Relaxed structures: Sr2Pd2Ga

Superlattices of Sr2Pd2Ga and Ca2Pd2Ga were built with (001) interfaces. Each has n planes of Sr and then n of Ca, and n was varied. Indices refer to the conventional cell of the ordered crystal (Fdd2). Each stands free: its atoms and lattice relaxed, so the two kinds of layer share one in-plane lattice. The two pure crystals are given unstrained, in the same structure.

Sr2Pd2Ga (Fdd2), relaxed in r2SCAN:
{"group": "Fdd2", "cell": {"a": 10.297, "b": 15.85, "c": 5.949}, "sites": [["Ga", "8a", 0, 0, 0.2769], ["Pd", "16b", 0.0887, 0.1282, 0.4955], ["Sr", "16b", 0.082, 0.2009, 0.0007]]}

SrCaPd2Ga (C2), 1 + 1 superlattice, relaxed in PBEsol:
{"group": "C2", "cell": {"a": 9.988, "b": 5.749, "c": 9.226, "beta": 122.45}, "sites": [["Ca", "4c", 0.2137, 0.5027, 0.5927], ["Ga", "2a", 0, 0.7264, 0], ["Ga", "2b", 0, 0.9845, 0.5], ["Pd", "4c", 0.036, 0.7482, 0.7486], ["Pd", "4c", 0.2152, 0.5044, 0.2628], ["Sr", "4c", 0.1172, 0.245, 0.8981]]}

SrCaPd2Ga (P2), 2 + 2 superlattice, relaxed in PBEsol:
{"group": "P2", "cell": {"a": 9.23, "b": 5.764, "c": 9.239, "beta": 114.57}, "sites": [["Ca", "2e", 0.2887, 0.0017, 0.8856], ["Ca", "2e", 0.3799, 0.2508, 0.2841], ["Ga", "1a", 0, 0.2635, 0], ["Ga", "1b", 0, 0.0176, 0.5], ["Ga", "1c", 0.5, 0.5219, 0], ["Ga", "1d", 0.5, 0.7746, 0.5], ["Pd", "2e", 0.04, 0.2414, 0.2844], ["Pd", "2e", 0.2181, 0.4878, 0.9634], ["Pd", "2e", 0.2902, 0.0078, 0.546], ["Pd", "2e", 0.4561, 0.7571, 0.2115], ["Sr", "2e", 0.1177, 0.7504, 0.2171], ["Sr", "2e", 0.2209, 0.5027, 0.6231]]}

Ca2Pd2Ga (Fdd2), relaxed in PBEsol:
{"group": "Fdd2", "cell": {"a": 9.848, "b": 15.297, "c": 5.608}, "sites": [["Ca", "16b", 0.0822, 0.2987, 0.4977], ["Ga", "8a", 0, 0, 0.7398], ["Pd", "16b", 0.0835, 0.3725, 0.9978]]}
